Relaxed point defects in Sb3AsS6 (Pmc21)

Each is one defect in a periodic cell, named by the atoms that it adds and removes. Nearby atoms may have rearranged, and its site needn't be the most stable one. Unless it was free, the lattice is the bulk crystal's, which may come from another functional.

Co in place of one Sb atom (As6CoS36Sb17, charge +1, atomic moments summing to 0.8 μB), loosely relaxed in r2SCAN+rVV10:
60
Lattice="0 -11.0605 0 -11.2973 0 0 0 0 -11.5285" pbc="T T T"
Sb -3.756 -10.123 -11.491
S -7.577 -4.209 -11.396
S -3.786 -4.191 -11.391
S -0.016 -4.243 -11.404
S -9.411 -8.822 -10.532
S -5.659 -8.851 -10.439
S -1.864 -8.845 -10.425
Sb -9.39 -2.412 -10.267
Sb -1.87 -2.45 -10.256
Sb -5.646 -2.459 -10.235
S -7.542 -0.652 -9.615
S -0.014 -0.639 -9.57
S -3.775 -0.695 -9.534
S -9.409 -6.113 -8.514
S -5.681 -6.093 -8.459
S -1.727 -6.166 -8.443
Sb -11.224 -7.98 -7.864
Sb -7.527 -7.997 -7.887
Sb -3.736 -7.969 -7.849
S -0.047 -3.44 -7.602
S -7.872 -3.302 -7.65
S -3.559 -3.628 -7.412
S -9.368 -9.715 -6.865
S -5.598 -9.618 -6.751
S -1.928 -9.554 -6.715
As -9.446 -4.605 -6.742
As -1.712 -4.757 -6.639
As -5.251 -5.005 -6.538
Sb -7.615 -1.048 -5.938
Sb -0.01 -0.93 -5.839
S -3.866 -6.703 -5.672
Sb -3.773 -0.782 -5.668
S -10.941 -7.245 -5.479
S -7.826 -7.25 -5.502
Co -9.378 -8.811 -4.938
S -9.468 -2.138 -4.681
S -5.74 -2.084 -4.7
S -1.816 -2.069 -4.606
Sb -5.836 -8.65 -4.432
Sb -1.656 -8.599 -4.405
S -7.845 -10.178 -4.05
S -10.976 -10.132 -4.004
S -3.756 -10.376 -3.721
S -9.443 -4.943 -2.857
S -5.675 -4.933 -2.806
S -1.921 -4.939 -2.802
Sb -0.037 -3.153 -2.083
Sb -7.572 -3.134 -2.089
Sb -3.798 -3.146 -2.095
S -7.532 -7.553 -1.845
S -3.812 -7.562 -1.778
S -0.093 -7.557 -1.816
As -9.442 -6.274 -1.029
As -5.685 -6.316 -0.981
As -1.91 -6.299 -0.962
S -9.439 -1.377 -1.015
S -5.67 -1.436 -0.956
S -1.902 -1.428 -0.98
Sb -7.528 -10.115 -0.066
Sb -11.295 -10.142 -0.027

Co in place of one Sb atom (As6CoS36Sb17, charge +3, atomic moments summing to 1 μB), loosely relaxed in r2SCAN+rVV10:
60
Lattice="0 -11.0605 0 -11.2973 0 0 0 0 -11.5285" pbc="T T T"
Co -0.087 -10.873 -11.506
S -3.7 -4.349 -11.517
S -10.682 -8.788 -11.401
S -7.455 -3.915 -11.354
S -11.28 -4.132 -11.292
S -1.27 -9.093 -10.713
S -5.639 -8.856 -10.581
Sb -9.616 -2.555 -10.055
Sb -1.948 -2.246 -10.054
Sb -5.898 -2.35 -9.909
S -0.029 -0.744 -9.429
S -7.589 -0.588 -9.406
S -3.597 -0.352 -9.439
S -1.889 -6.273 -8.666
S -9.36 -6.128 -8.698
S -5.581 -6.229 -8.59
Sb -3.76 -8.056 -7.884
Sb -0.011 -8.003 -7.921
Sb -7.484 -7.922 -7.905
S -7.009 -3.278 -7.803
S -3.65 -3.544 -7.689
S -0.12 -3.616 -7.567
As -5.506 -4.682 -6.861
As -9.746 -5.049 -6.755
As -1.921 -4.88 -6.831
S -9.455 -9.82 -6.725
S -5.649 -9.671 -6.743
S -1.733 -9.603 -6.696
S -11.146 -6.659 -5.812
Sb -3.725 -0.974 -5.755
Sb -7.52 -0.89 -5.807
S -7.537 -6.95 -5.651
Sb -11.275 -0.957 -5.678
S -3.723 -6.979 -5.649
S -9.352 -2.291 -4.785
S -5.604 -2.164 -4.692
Sb -5.668 -8.502 -4.561
S -1.967 -2.337 -4.633
Sb -9.36 -8.821 -4.475
Sb -1.925 -8.745 -4.385
S -7.527 -10.415 -3.773
S -3.705 -10.38 -3.785
S -0.004 -10.527 -3.668
S -5.691 -4.84 -2.871
S -9.352 -4.857 -2.747
S -1.845 -4.887 -2.726
Sb -3.57 -3.132 -2.267
Sb -7.457 -3.154 -2.188
S -7.452 -7.512 -1.905
Sb -11.212 -2.963 -1.932
S -3.914 -7.4 -1.775
S -10.795 -7.667 -1.685
As -5.737 -6.26 -0.998
S -5.737 -0.841 -0.965
As -9.15 -6.252 -0.946
S -1.859 -1.311 -0.885
As -2.341 -6.001 -0.748
S -9.7 -1.165 -0.659
Sb -3.893 -10.317 -0.108
Sb -7.423 -10.307 -0.01

Co in place of one Sb atom (As6CoS36Sb17, charge -4, atomic moments summing to 1.5 μB), loosely relaxed in r2SCAN+rVV10:
60
Lattice="0 -11.0605 0 -11.2973 0 0 0 0 -11.5285" pbc="T T T"
Sb -7.483 -10.252 -11.51
Sb -3.737 -10.243 -11.505
Sb -11.25 -10.127 -11.492
S -11.292 -4.304 -11.375
S -3.762 -4.152 -11.345
S -7.518 -4.099 -11.337
S -1.898 -8.863 -10.465
S -5.623 -8.962 -10.444
S -9.337 -8.896 -10.431
Sb -1.865 -2.458 -10.255
Sb -9.443 -2.439 -10.272
Sb -5.638 -2.582 -10.109
S -7.556 -0.711 -9.507
S -3.701 -0.7 -9.499
S 0.001 -0.622 -9.506
S -5.687 -6.091 -8.816
S -9.735 -6.423 -8.35
S -1.557 -6.399 -8.341
Sb -7.633 -7.872 -7.844
Sb -3.648 -7.862 -7.834
S -8.07 -3.514 -7.779
S -3.234 -3.5 -7.766
As -5.696 -4.179 -7.593
S -11.281 -3.558 -7.563
Co -0.002 -7.822 -7.445
S -5.643 -9.757 -6.762
S -9.658 -9.355 -6.802
S -1.668 -9.339 -6.79
As -9.542 -4.788 -6.695
As -1.754 -4.755 -6.697
Sb -7.575 -0.884 -5.836
Sb -3.734 -0.861 -5.822
Sb -0.006 -0.853 -5.712
S -7.479 -6.868 -5.616
S -3.826 -6.86 -5.606
S -0.02 -6.834 -5.262
S -5.653 -2.256 -4.972
S -9.446 -2.189 -4.671
S -1.861 -2.189 -4.672
Sb -5.685 -8.717 -4.529
Sb -9.502 -8.426 -4.461
Sb -1.878 -8.396 -4.454
S -7.563 -10.46 -3.875
S -3.749 -10.44 -3.857
S -0.027 -10.306 -3.804
S -9.356 -4.999 -2.76
S -1.943 -5.036 -2.788
S -5.682 -4.887 -2.764
Sb -0.009 -3.374 -2.104
Sb -7.487 -2.989 -2.037
Sb -3.789 -3.034 -2.035
S -7.463 -7.628 -1.866
S -3.916 -7.608 -1.852
S -11.118 -7.661 -1.748
S -5.631 -1.322 -1.153
As -9.361 -6.464 -0.975
As -2.015 -6.541 -1.049
As -5.724 -6.372 -1.017
S -9.451 -1.38 -1.016
S -1.859 -1.417 -1.016

Co in place of one Sb atom (As6CoS36Sb17, charge -3, atomic moments summing to 2.7 μB), relaxed in r2SCAN+rVV10:
60
Lattice="0 -11.0605 0 -11.2973 0 0 0 0 -11.5285" pbc="T T T"
Sb -11.257 -10.171 -11.481
S -11.284 -4.372 -11.474
S -7.525 -4.195 -11.394
S -3.732 -4.236 -11.424
S -5.611 -9.002 -10.42
S -9.323 -8.942 -10.427
S -1.879 -8.918 -10.418
Sb -9.397 -2.479 -10.257
Sb -1.892 -2.483 -10.244
Sb -5.642 -2.618 -10.128
S -7.522 -0.775 -9.555
S -3.724 -0.754 -9.53
S -11.288 -0.679 -9.51
S -5.655 -6.079 -8.802
S -9.653 -6.379 -8.403
S -1.662 -6.339 -8.401
Sb -7.614 -7.851 -7.804
Sb -3.683 -7.828 -7.811
S -8.064 -3.454 -7.765
S -3.233 -3.412 -7.752
As -5.686 -4.148 -7.582
S -11.286 -3.552 -7.59
Co -0.015 -7.859 -7.409
S -9.553 -9.445 -6.765
S -1.771 -9.447 -6.762
S -5.655 -9.727 -6.721
As -9.537 -4.775 -6.736
As -1.77 -4.736 -6.734
Sb -7.57 -0.844 -5.805
Sb -3.752 -0.828 -5.799
Sb -0.007 -0.841 -5.7
S -7.479 -6.852 -5.575
S -3.833 -6.852 -5.573
S -0.024 -6.85 -5.297
S -5.66 -2.252 -4.94
S -9.448 -2.189 -4.674
S -1.865 -2.181 -4.677
Sb -5.684 -8.704 -4.479
Sb -9.473 -8.448 -4.467
Sb -1.903 -8.444 -4.47
S -7.56 -10.445 -3.815
S -3.77 -10.438 -3.802
S -0.02 -10.306 -3.788
S -9.379 -5.002 -2.811
S -1.92 -5 -2.831
S -5.66 -4.933 -2.8
Sb -11.288 -3.26 -2.151
Sb -7.475 -3.043 -2.085
Sb -3.799 -3.047 -2.093
S -7.494 -7.612 -1.798
S -3.817 -7.59 -1.791
S -11.294 -7.617 -1.701
S -5.628 -1.39 -1.167
As -9.476 -6.304 -0.96
As -5.689 -6.332 -1
As -1.946 -6.274 -0.967
S -1.844 -1.452 -1.029
S -9.442 -1.444 -1.029
Sb -7.478 -10.22 -0.031
Sb -3.723 -10.231 -0.001

V in place of one Sb atom (As6S36Sb17V, charge +2), loosely relaxed in r2SCAN+rVV10:
60
Lattice="0 -11.0605 0 -11.2973 0 0 0 0 -11.5285" pbc="T T T"
Sb -11.207 -10.095 -11.508
Sb -7.432 -10.076 -11.52
S -11.238 -4.154 -11.384
S -3.739 -4.186 -11.362
S -5.521 -8.783 -10.509
S -1.807 -8.92 -10.406
S -9.324 -8.811 -10.441
Sb -1.893 -2.523 -10.291
Sb -5.565 -2.365 -10.23
Sb -9.423 -2.317 -10.236
S -11.201 -0.676 -9.557
S -3.748 -0.682 -9.571
S -7.467 -0.592 -9.543
S -5.636 -6.116 -8.538
S -9.758 -6.339 -8.408
S -1.68 -6.278 -8.317
Sb -7.653 -7.918 -7.945
Sb -3.75 -7.907 -7.777
S -11.266 -3.435 -7.652
S -7.724 -3.662 -7.622
S -3.489 -3.437 -7.617
V -0.119 -7.668 -7.244
S -1.62 -9.319 -6.852
S -5.736 -9.573 -6.811
S -9.647 -9.325 -6.844
As -9.57 -4.738 -6.72
As -1.821 -4.561 -6.692
As -6.067 -5.033 -6.607
Sb -3.727 -1.138 -6.089
Sb -7.572 -1.016 -5.943
Sb -11.294 -0.942 -5.796
S -7.506 -6.669 -5.749
S -3.831 -6.895 -5.5
S -0.076 -6.723 -5.386
S -5.647 -2.164 -4.865
S -9.426 -2.273 -4.779
S -1.886 -2.155 -4.706
Sb -5.695 -8.665 -4.506
Sb -9.52 -8.861 -4.376
Sb -2.15 -8.543 -4.272
S -3.833 -10.386 -3.964
S -7.621 -10.505 -3.916
S -11.284 -10.486 -3.749
S -5.613 -4.968 -2.891
S -9.448 -4.933 -2.833
S -1.833 -4.936 -2.798
Sb -7.541 -3.139 -2.18
Sb -11.291 -3.151 -2.106
Sb -3.728 -3.137 -2.063
S -3.322 -7.795 -2.003
S -11.211 -7.626 -1.818
S -7.66 -7.515 -1.807
As -1.792 -6.425 -1.046
As -9.482 -6.286 -0.977
As -5.991 -6.091 -0.98
S -9.288 -1.472 -1.015
S -5.652 -1.476 -1
S -1.856 -1.411 -0.994
Sb -3.672 -10.126 -0.055
S -7.385 -4.439 -0.032

V in place of one Sb atom (As6S36Sb17V, charge +4), loosely relaxed in r2SCAN+rVV10:
60
Lattice="0 -11.0605 0 -11.2973 0 0 0 0 -11.5285" pbc="T T T"
Sb -3.694 -10.016 -11.507
S -3.514 -4.459 -11.51
S -7.521 -4.348 -11.336
S -11.182 -4.224 -11.281
S -9.324 -8.914 -10.555
S -1.73 -8.871 -10.514
S -5.575 -8.805 -10.372
Sb -9.315 -2.577 -10.202
Sb -1.687 -2.491 -10.184
Sb -5.571 -2.289 -10.079
S -3.692 -0.66 -9.584
S -11.222 -0.712 -9.536
S -7.399 -0.672 -9.522
S -9.524 -5.974 -8.53
S -1.973 -6.028 -8.519
S -5.85 -6.061 -8.428
Sb -0.226 -7.846 -7.961
Sb -3.955 -7.957 -7.822
Sb -7.694 -7.786 -7.827
S -3.889 -3.511 -7.442
S -7.592 -3.37 -7.427
S -0.097 -3.382 -7.439
S -9.565 -9.753 -6.852
S -5.766 -9.564 -6.789
S -2.004 -9.562 -6.782
As -9.556 -4.686 -6.67
As -2.025 -4.752 -6.641
As -5.737 -4.696 -6.583
Sb -7.686 -1.005 -5.758
S -11.244 -7.016 -5.657
Sb -0.091 -0.937 -5.715
Sb -3.878 -0.792 -5.68
S -3.889 -6.797 -5.604
S -7.921 -7.044 -5.464
V -9.534 -8.788 -4.927
S -9.539 -2.141 -4.556
S -5.782 -2.055 -4.554
S -1.989 -2.082 -4.581
Sb -5.823 -8.547 -4.525
Sb -1.984 -8.47 -4.545
S -7.91 -10.084 -3.956
S -11.204 -10.075 -3.933
S -3.878 -10.233 -3.781
S -9.501 -5.38 -2.95
S -10.308 -7.324 -2.809
S -5.599 -4.965 -2.769
S -1.768 -4.99 -2.818
Sb -3.656 -3.253 -2.219
Sb -11.246 -3.114 -1.95
Sb -7.338 -3.157 -1.944
S -7.209 -7.647 -1.794
S -3.771 -7.514 -1.722
As -9.03 -6.549 -0.994
S -5.541 -1.619 -0.987
S -1.806 -1.525 -0.97
As -5.564 -6.299 -0.87
As -2.121 -6.092 -0.861
S -9.294 -1.434 -0.874
Sb -11.198 -10.308 -0.031
Sb -7.394 -10.14 -0.011

V in place of one Sb atom (As6S36Sb17V, atomic moments summing to 1.8 μB), loosely relaxed in r2SCAN+rVV10:
60
Lattice="0 -11.0605 0 -11.2973 0 0 0 0 -11.5285" pbc="T T T"
Sb -7.567 -10.164 -11.527
Sb -3.771 -10.174 -11.526
Sb -0.016 -10.18 -11.52
S -7.564 -4.257 -11.398
S -3.809 -4.264 -11.405
S -0.038 -4.279 -11.401
S -5.667 -8.911 -10.452
S -9.451 -8.895 -10.425
S -1.887 -8.902 -10.427
Sb -9.437 -2.501 -10.238
Sb -5.682 -2.504 -10.244
Sb -1.909 -2.497 -10.234
S -7.564 -0.727 -9.572
S -3.79 -0.727 -9.568
S -0.031 -0.727 -9.561
S -5.613 -6.101 -8.639
S -9.579 -6.247 -8.469
S -1.639 -6.242 -8.486
Sb -7.548 -7.869 -7.887
Sb -3.645 -7.893 -7.894
V -11.256 -7.785 -7.585
S -3.648 -3.566 -7.584
S -11.265 -3.478 -7.563
S -7.601 -3.541 -7.616
S -5.601 -9.589 -6.808
S -9.573 -9.372 -6.835
S -1.691 -9.366 -6.836
As -5.549 -4.832 -6.785
As -1.775 -4.785 -6.706
As -9.389 -4.741 -6.719
Sb -7.55 -0.924 -5.862
Sb -3.737 -0.888 -5.813
Sb 0.001 -0.884 -5.766
S -7.48 -6.79 -5.672
S -3.772 -6.766 -5.687
S -11.28 -6.753 -5.484
S -5.656 -2.157 -4.792
S -9.426 -2.146 -4.688
S -1.864 -2.146 -4.672
Sb -5.604 -8.614 -4.532
Sb -9.395 -8.493 -4.485
Sb -1.772 -8.421 -4.494
S -7.541 -10.348 -3.927
S -3.708 -10.333 -3.903
S -11.273 -10.28 -3.841
S -9.444 -4.99 -2.803
S -5.695 -4.99 -2.829
S -1.933 -4.99 -2.802
Sb -7.579 -3.185 -2.091
Sb -3.81 -3.187 -2.092
Sb -0.04 -3.189 -2.085
S -7.584 -7.611 -1.803
S -3.823 -7.606 -1.807
S -0.057 -7.602 -1.771
As -9.454 -6.345 -0.97
As -5.688 -6.341 -0.993
As -1.94 -6.334 -0.961
S -9.456 -1.486 -0.98
S -5.684 -1.475 -0.967
S -1.921 -1.488 -0.975

V in place of one Sb atom (As6S36Sb17V, charge -2, atomic moments summing to 3 μB), loosely relaxed in r2SCAN+rVV10:
60
Lattice="0 -11.0605 0 -11.2973 0 0 0 0 -11.5285" pbc="T T T"
S -3.793 -4.168 -11.351
S -7.517 -4.143 -11.352
S -0.005 -4.21 -11.34
S -5.635 -8.895 -10.48
S -1.852 -8.854 -10.458
S -9.411 -8.871 -10.443
Sb -9.423 -2.475 -10.239
Sb -5.647 -2.47 -10.242
Sb -1.884 -2.469 -10.226
S -7.542 -0.667 -9.557
S 0 -0.668 -9.576
S -3.742 -0.659 -9.547
S -5.633 -6.095 -8.655
S -9.541 -6.249 -8.514
S -1.737 -6.235 -8.51
Sb -7.617 -7.91 -7.876
Sb -3.656 -7.893 -7.887
V -11.289 -7.831 -7.653
S -11.278 -3.515 -7.617
S -7.599 -3.536 -7.646
S -3.659 -3.513 -7.621
As -5.674 -4.792 -6.855
S -5.647 -9.679 -6.768
S -9.531 -9.436 -6.808
S -1.757 -9.431 -6.799
As -9.421 -4.762 -6.785
As -1.87 -4.743 -6.782
Sb -11.293 -0.878 -5.758
Sb -7.541 -0.869 -5.801
Sb -3.761 -0.869 -5.8
S -7.483 -6.816 -5.667
S -3.793 -6.834 -5.655
S -11.293 -6.819 -5.452
S -5.653 -2.207 -4.817
S -9.433 -2.179 -4.695
S -1.87 -2.163 -4.688
Sb -5.668 -8.702 -4.513
Sb -9.484 -8.456 -4.496
Sb -1.866 -8.43 -4.506
S -7.545 -10.422 -3.831
S -3.745 -10.391 -3.84
S 0.001 -10.298 -3.844
S -9.389 -4.958 -2.758
S -5.687 -4.955 -2.783
S -1.936 -4.981 -2.767
Sb -3.78 -3.169 -2.068
Sb -0.023 -3.21 -2.053
Sb -7.559 -3.146 -2.076
S -7.504 -7.616 -1.854
S -11.177 -7.608 -1.813
S -3.827 -7.603 -1.844
As -9.418 -6.451 -0.979
As -2.005 -6.486 -1.01
As -5.73 -6.424 -1.005
S -9.44 -1.433 -0.971
S -1.883 -1.447 -0.971
S -5.648 -1.389 -0.942
Sb -7.515 -10.181 -0.006
Sb -3.733 -10.179 -0.002
Sb -11.269 -10.138 -0.019

V in place of one Sb atom (As6S36Sb17V, charge -3, atomic moments summing to 2.4 μB), loosely relaxed in r2SCAN+rVV10:
60
Lattice="0 -11.0605 0 -11.2973 0 0 0 0 -11.5285" pbc="T T T"
Sb -7.449 -10.118 -11.498
S -11.257 -4.174 -11.328
S -7.486 -4.078 -11.328
S -3.623 -4.124 -11.327
S -1.788 -8.766 -10.619
S -9.332 -8.821 -10.467
S -5.58 -8.837 -10.401
Sb -9.347 -2.464 -10.221
Sb -5.539 -2.427 -10.197
Sb -1.776 -2.407 -10.217
S -7.458 -0.644 -9.55
S -11.218 -0.601 -9.547
S -3.701 -0.614 -9.532
S -9.492 -6.148 -8.506
S -5.777 -6.094 -8.478
S -1.945 -6.123 -8.502
Sb -0.149 -8.132 -7.783
Sb -7.721 -7.986 -7.771
Sb -3.86 -7.849 -7.768
S -0.069 -3.508 -7.567
S -7.579 -3.472 -7.511
S -3.813 -3.465 -7.539
S -1.993 -9.719 -6.887
S -9.512 -9.687 -6.825
S -5.731 -9.64 -6.689
As -9.493 -4.752 -6.736
As -5.707 -4.683 -6.72
As -1.951 -4.704 -6.732
Sb -0.146 -0.801 -5.765
Sb -7.665 -0.809 -5.691
Sb -3.875 -0.79 -5.65
S -3.862 -6.805 -5.551
S -0.007 -7.054 -5.53
S -7.814 -7.03 -5.462
S -9.55 -2.115 -4.672
S -1.967 -2.131 -4.679
V -9.604 -8.62 -4.597
S -5.779 -2.124 -4.63
Sb -5.85 -8.595 -4.431
Sb -1.925 -8.543 -4.387
S -0.042 -10.281 -3.834
S -7.79 -10.231 -3.79
S -3.881 -10.379 -3.67
S -1.835 -4.972 -3.005
S -9.291 -4.838 -2.798
S -5.594 -4.824 -2.678
S -10.332 -7.92 -2.267
Sb -11.269 -3.214 -2.052
Sb -3.672 -3.121 -2.036
Sb -7.471 -3.025 -2.043
S -4.031 -7.587 -1.871
S -7.26 -7.477 -1.776
As -1.758 -6.931 -1.819
As -9.206 -6.438 -1.106
S -9.392 -1.386 -0.929
S -5.533 -1.393 -0.93
S -1.794 -1.331 -0.919
As -5.558 -6.254 -0.845
Sb -11.194 -10.169 -0.038
Sb -3.691 -10.117 0

V in place of one Sb atom (As6S36Sb17V, charge -1, atomic moments summing to 2.3 μB), loosely relaxed in r2SCAN+rVV10:
60
Lattice="0 -11.0605 0 -11.2973 0 0 0 0 -11.5285" pbc="T T T"
Sb -7.479 -10.117 -11.514
Sb -3.717 -10.126 -11.475
S -7.506 -4.105 -11.361
S -11.252 -4.167 -11.337
S -3.707 -4.097 -11.345
S -9.37 -8.796 -10.5
S -1.811 -8.8 -10.494
S -5.609 -8.827 -10.418
Sb -9.371 -2.452 -10.218
Sb -5.598 -2.405 -10.192
Sb -1.805 -2.446 -10.211
S -11.255 -0.616 -9.543
S -7.504 -0.617 -9.546
S -3.705 -0.625 -9.507
S -9.459 -6.159 -8.515
S -5.777 -6.126 -8.483
S -1.915 -6.116 -8.496
Sb -7.685 -8.058 -7.768
Sb -0.064 -7.988 -7.831
Sb -3.865 -7.87 -7.82
S -7.581 -3.493 -7.548
S -3.816 -3.526 -7.519
S -0.025 -3.543 -7.543
S -9.503 -9.693 -6.806
S -5.698 -9.636 -6.702
S -1.982 -9.616 -6.715
As -9.471 -4.788 -6.705
As -5.713 -4.752 -6.702
As -1.974 -4.773 -6.671
Sb -0.093 -0.934 -5.845
Sb -7.644 -0.847 -5.758
Sb -3.845 -0.86 -5.706
S -11.223 -7.032 -5.56
S -3.836 -6.807 -5.607
S -7.785 -7.062 -5.462
S -9.508 -2.156 -4.71
S -1.939 -2.18 -4.687
V -9.565 -8.687 -4.62
S -5.767 -2.104 -4.644
Sb -5.835 -8.57 -4.455
Sb -1.891 -8.662 -4.426
S -11.296 -10.351 -3.935
S -7.783 -10.229 -3.86
S -3.813 -10.391 -3.747
S -9.307 -4.841 -2.885
S -1.882 -4.916 -2.801
S -5.609 -4.808 -2.735
S -10.324 -8.022 -2.446
Sb -7.508 -3.042 -2.067
Sb -3.719 -3.038 -2.053
Sb -11.27 -3.141 -2.042
S -7.238 -7.509 -1.849
S -3.845 -7.497 -1.799
As -9.216 -6.465 -1.273
As -1.992 -6.396 -1.092
As -5.587 -6.208 -0.916
S -9.408 -1.373 -0.927
S -5.587 -1.351 -0.91
S -1.814 -1.375 -0.924
Sb -11.233 -10.157 -0.003

V in place of one Sb atom (As6S36Sb17V, charge +1, atomic moments summing to 1 μB), loosely relaxed in r2SCAN+rVV10:
60
Lattice="0 -11.0605 0 -11.2973 0 0 0 0 -11.5285" pbc="T T T"
Sb -11.218 -10.099 -11.516
S -11.253 -4.156 -11.383
S -3.753 -4.184 -11.364
S -5.551 -8.804 -10.532
S -1.814 -8.922 -10.403
S -9.343 -8.823 -10.441
Sb -1.921 -2.517 -10.272
Sb -5.574 -2.357 -10.229
Sb -9.44 -2.337 -10.232
S -11.217 -0.68 -9.561
S -3.758 -0.668 -9.587
S -7.479 -0.595 -9.553
S -5.648 -6.099 -8.58
S -9.703 -6.309 -8.441
S -1.705 -6.265 -8.348
Sb -7.622 -7.911 -7.96
Sb -3.65 -7.951 -7.81
S -7.714 -3.62 -7.617
S -11.268 -3.439 -7.638
S -3.482 -3.406 -7.628
V -0.043 -7.663 -7.241
S -5.745 -9.632 -6.784
S -9.599 -9.351 -6.818
S -1.656 -9.373 -6.807
As -6.041 -5.022 -6.669
As -9.55 -4.739 -6.737
As -1.839 -4.591 -6.719
Sb -3.73 -1.089 -6.056
Sb -7.568 -0.987 -5.911
S -7.481 -6.668 -5.769
Sb -11.29 -0.946 -5.787
S -3.824 -6.923 -5.534
S -0.028 -6.703 -5.361
S -5.642 -2.166 -4.862
S -9.423 -2.274 -4.753
S -1.894 -2.139 -4.69
Sb -5.681 -8.681 -4.527
Sb -9.501 -8.85 -4.376
Sb -2.116 -8.557 -4.332
S -7.614 -10.513 -3.87
S -3.813 -10.388 -3.938
S -11.285 -10.471 -3.748
S -5.621 -4.971 -2.881
S -9.45 -4.935 -2.82
S -1.854 -4.941 -2.788
Sb -7.547 -3.139 -2.179
Sb -0.006 -3.153 -2.108
Sb -3.731 -3.133 -2.064
S -3.381 -7.768 -1.965
S -11.227 -7.623 -1.809
S -7.662 -7.511 -1.796
As -1.831 -6.432 -1.029
As -9.494 -6.288 -0.963
As -5.988 -6.094 -0.967
S -9.308 -1.483 -1.013
S -5.66 -1.462 -0.996
S -1.864 -1.42 -0.99
Sb -3.684 -10.098 -0.088
Sb -7.455 -10.089 -0.012
S -7.393 -4.423 -0.023

V in place of one Sb atom (As6S36Sb17V, charge +3, atomic moments summing to 1 μB), loosely relaxed in r2SCAN+rVV10:
60
Lattice="0 -11.0605 0 -11.2973 0 0 0 0 -11.5285" pbc="T T T"
Sb -3.714 -10.021 -11.512
S -3.546 -4.443 -11.499
S -7.547 -4.334 -11.344
S -11.205 -4.221 -11.292
S -9.354 -8.919 -10.579
S -1.748 -8.889 -10.521
S -5.599 -8.832 -10.37
Sb -9.34 -2.586 -10.191
Sb -1.709 -2.498 -10.165
Sb -5.604 -2.314 -10.068
S -11.244 -0.711 -9.552
S -3.721 -0.67 -9.59
S -7.42 -0.674 -9.536
S -9.496 -6.006 -8.572
S -1.942 -6.036 -8.563
S -5.821 -6.08 -8.479
Sb -0.187 -7.835 -7.946
Sb -3.91 -7.935 -7.797
Sb -7.652 -7.803 -7.832
S -3.878 -3.515 -7.467
S -7.564 -3.387 -7.478
S -0.072 -3.393 -7.482
S -9.549 -9.764 -6.86
S -5.729 -9.551 -6.752
S -1.984 -9.562 -6.762
As -2.031 -4.774 -6.673
As -9.517 -4.676 -6.729
As -5.734 -4.715 -6.637
S -11.244 -6.979 -5.663
Sb -7.656 -0.898 -5.683
Sb -0.085 -0.911 -5.684
S -3.839 -6.737 -5.642
Sb -3.86 -0.801 -5.643
S -7.855 -7.002 -5.499
V -9.545 -8.717 -4.941
S -9.513 -2.142 -4.58
S -1.974 -2.135 -4.586
Sb -5.831 -8.54 -4.483
Sb -1.932 -8.525 -4.5
S -5.767 -2.085 -4.547
S -11.232 -10.125 -3.884
S -7.843 -10.1 -3.894
S -3.845 -10.273 -3.741
S -9.521 -5.369 -2.945
S -10.326 -7.317 -2.802
S -5.617 -4.964 -2.764
S -1.797 -4.996 -2.793
Sb -3.678 -3.239 -2.219
Sb -11.272 -3.112 -1.965
Sb -7.35 -3.144 -1.955
S -7.235 -7.631 -1.787
S -3.797 -7.503 -1.692
As -9.061 -6.544 -0.987
S -5.562 -1.612 -0.978
S -1.827 -1.528 -0.963
As -5.593 -6.283 -0.857
S -9.314 -1.438 -0.874
As -2.152 -6.083 -0.826
Sb -11.221 -10.319 -0.056
Sb -7.418 -10.146 -0.02

V in place of one Sb atom (As6S36Sb17V, charge -4, atomic moments summing to 1.8 μB), relaxed in r2SCAN+rVV10:
60
Lattice="0 -11.0605 0 -11.2973 0 0 0 0 -11.5285" pbc="T T T"
Sb -7.481 -10.252 -11.489
Sb -11.284 -10.182 -11.494
Sb -3.726 -10.232 -11.405
S -11.232 -4.324 -11.385
S -3.75 -4.078 -11.354
S -7.549 -4.175 -11.331
S -9.371 -8.829 -10.568
S -5.615 -8.971 -10.361
S -1.859 -8.912 -10.326
Sb -1.809 -2.49 -10.268
Sb -9.394 -2.452 -10.243
Sb -5.644 -2.598 -10.074
S -3.711 -0.765 -9.479
S -7.556 -0.696 -9.472
S -11.271 -0.639 -9.491
S -5.57 -6.026 -8.798
S -9.633 -6.319 -8.417
S -1.701 -6.305 -8.415
Sb -3.777 -7.781 -7.856
Sb -7.697 -7.91 -7.786
S -8.051 -3.403 -7.694
S -3.221 -3.389 -7.697
S -0.009 -3.527 -7.564
V -0.036 -7.941 -7.536
As -5.545 -4.123 -7.545
S -9.588 -9.46 -6.891
S -1.821 -9.515 -6.769
S -5.661 -9.74 -6.749
As -1.761 -4.754 -6.7
As -9.525 -4.726 -6.717
Sb -7.607 -0.852 -5.811
Sb -3.77 -0.797 -5.762
Sb -0.022 -0.826 -5.699
S -7.503 -6.867 -5.562
S -3.844 -6.794 -5.629
S -0.025 -6.938 -5.416
S -5.712 -2.2 -4.89
S -1.859 -2.152 -4.653
S -9.456 -2.126 -4.628
Sb -5.673 -8.637 -4.527
Sb -1.899 -8.484 -4.475
Sb -9.449 -8.465 -4.373
S -7.586 -10.363 -3.809
S -3.784 -10.448 -3.756
S -0.023 -10.288 -3.761
S -9.41 -5.091 -3.004
S -1.947 -4.969 -2.736
S -5.602 -4.834 -2.742
Sb -11.248 -3.429 -2.113
Sb -7.464 -3.019 -1.982
Sb -3.778 -2.946 -2.04
S -7.027 -7.716 -1.918
S -0.529 -7.8 -1.814
S -3.803 -7.567 -1.761
As -9.393 -6.992 -1.735
S -5.673 -1.322 -1.163
As -5.576 -6.302 -0.965
S -9.401 -1.354 -0.967
S -1.814 -1.394 -0.991
As -1.994 -6.393 -0.903
